Relaxed structures from a DFT study of these cases:
- solid Al2(tmeda)(Me)6; molecular crystal, 2 formula units per primitive cell
- gaseous Al2(tmeda)(Me)6; 2 formula units per primitive cell

They can include metastable forms, forms that only their symmetry keeps from distorting, and reference structures, such as a clean host or a free molecule. Many lattices were held, and may come from another functional.

The crystal (AlC6H17N), relaxed in rev-vdW-DF2 with the lattice free:
{"group": "P2_1/c", "cell": {"a": 10.781, "b": 7.323, "c": 12.896, "beta": 121.73}, "sites": [["Al", "4e", 0.2258, 0.6847, 0.4773], ["C", "4e", 0.0359, 0.7441, 0.4607], ["C", "4e", 0.212, 0.5413, 0.3402], ["C", "4e", 0.2169, 0.5021, 0.8345], ["C", "4e", 0.288, 0.0699, 0.5426], ["C", "4e", 0.3793, 0.594, 0.642], ["C", "4e", 0.4628, 0.5864, 0.0046], ["H", "4e", 0.0297, 0.1517, 0.6087], ["H", "4e", 0.0326, 0.1202, 0.0652], ["H", "4e", 0.051, 0.708, 0.048], ["H", "4e", 0.1009, 0.5069, 0.8052], ["H", "4e", 0.1455, 0.6063, 0.2497], ["H", "4e", 0.1584, 0.0904, 0.8342], ["H", "4e", 0.1728, 0.0747, 0.5147], ["H", "4e", 0.2356, 0.5945, 0.777], ["H", "4e", 0.2437, 0.1388, 0.3233], ["H", "4e", 0.3186, 0.5074, 0.3516], ["H", "4e", 0.3219, 0.2085, 0.5342], ["H", "4e", 0.3395, 0.0293, 0.1651], ["H", "4e", 0.354, 0.0256, 0.6382], ["H", "4e", 0.4095, 0.694, 0.7159], ["H", "4e", 0.467, 0.6968, 0.9483], ["H", "4e", 0.4812, 0.5539, 0.6469], ["H", "4e", 0.4815, 0.1349, 0.4006], ["N", "4e", 0.3057, 0.5625, 0.9638]]}

A free molecule (2 Al, 12 C, 34 H and 2 N atoms), relaxed in rev-vdW-DF2:
50
pbc="F F F"
H 2.746 0.145 -0.729
H 1.716 1.353 -1.577
H 3.084 1.89 -0.557
H 1.47 3.302 0.68
H 0.115 2.675 -0.307
H 0.076 2.532 1.486
H -2.782 -0.076 0.684
H -1.787 -1.269 1.591
H -3.137 -1.82 0.557
H -1.519 -3.288 -0.608
H -0.182 -2.654 0.397
H -0.093 -2.56 -1.397
H -0.094 0.169 1.539
H 1.084 -0.856 0.698
H -1.071 0.863 -0.708
H 0.094 -0.192 -1.53
H 4.407 -0.52 1.025
H 3.088 -1.527 1.662
H 4.311 -0.879 2.748
H 4.224 2.929 1.275
H 4.495 2.663 2.993
H 3.107 3.618 2.475
H 0.809 -0.109 3.767
H 1.841 0.976 4.697
H 0.539 1.648 3.723
H -4.376 0.58 -1.122
H -3.03 1.537 -1.78
H -4.253 0.87 -2.856
H -4.262 -2.886 -1.27
H -4.485 -2.669 -3.002
H -3.129 -3.632 -2.419
H -0.734 0.012 -3.771
H -1.768 -1.076 -4.694
H -0.501 -1.748 -3.675
C 2.288 1.14 -0.658
C 0.722 2.503 0.598
C -2.334 -1.077 0.653
C -0.762 -2.498 -0.528
C 0.471 0.053 0.603
C -0.473 -0.054 -0.598
C 3.697 -0.627 1.864
C 3.701 2.722 2.226
C 1.322 0.869 3.727
C -3.654 0.641 -1.955
C -3.712 -2.718 -2.213
C -1.268 -0.953 -3.716
N 1.426 1.198 0.548
N -1.447 -1.183 -0.531
Al 2.662 1.027 2.262
Al -2.642 -1.043 -2.277

A free molecule (2 Al, 12 C, 34 H and 2 N atoms), relaxed in rev-vdW-DF2:
50
pbc="F F F"
H 2.82 0.194 0.058
H 1.988 1.531 0.929
H 3.143 0.472 1.792
H 1.35 0.031 3.425
H 0.177 1.008 2.493
H -0.176 -0.714 2.876
H -2.914 0.463 0.324
H -2.412 -1.189 -0.179
H -3.461 -0.202 -1.239
H -1.867 -0.369 -3.113
H -0.881 -1.442 -2.075
H -0.15 0.022 -2.824
H -0.434 -1.347 0.62
H 0.88 -1.152 -0.552
H -0.707 1.255 0.561
H 0.427 1.258 -0.801
H 3.688 -3.647 0.134
H 4.152 -1.948 0.057
H 2.738 -2.536 -0.843
H 3.853 -1.174 3.421
H 3.815 -2.921 3.625
H 2.528 -1.94 4.325
H 0.058 -3.716 0.929
H 0.869 -4.504 2.281
H -0.213 -3.153 2.594
H -3.646 1.191 -3.635
H -4.556 1.776 -2.225
H -3.984 2.908 -3.45
H -0.366 2.255 -3.978
H -0.558 3.901 -3.375
H 0.538 2.801 -2.549
H -2.823 2.907 0.549
H -2.656 4.359 -0.429
H -1.217 3.622 0.272
C 2.37 0.5 1.012
C 0.614 0.002 2.612
C -2.625 -0.165 -0.529
C -1.059 -0.394 -2.37
C 0.327 -0.645 0.253
C -0.315 0.646 -0.266
C 3.279 -2.62 0.117
C 3.171 -2.044 3.434
C 0.559 -3.517 1.893
C -3.701 2.001 -2.886
C -0.445 2.85 -3.051
C -2.181 3.385 -0.213
N 1.293 -0.453 1.375
N -1.454 0.44 -1.208
Al 2.167 -2.349 1.745
Al -2.004 2.362 -1.913
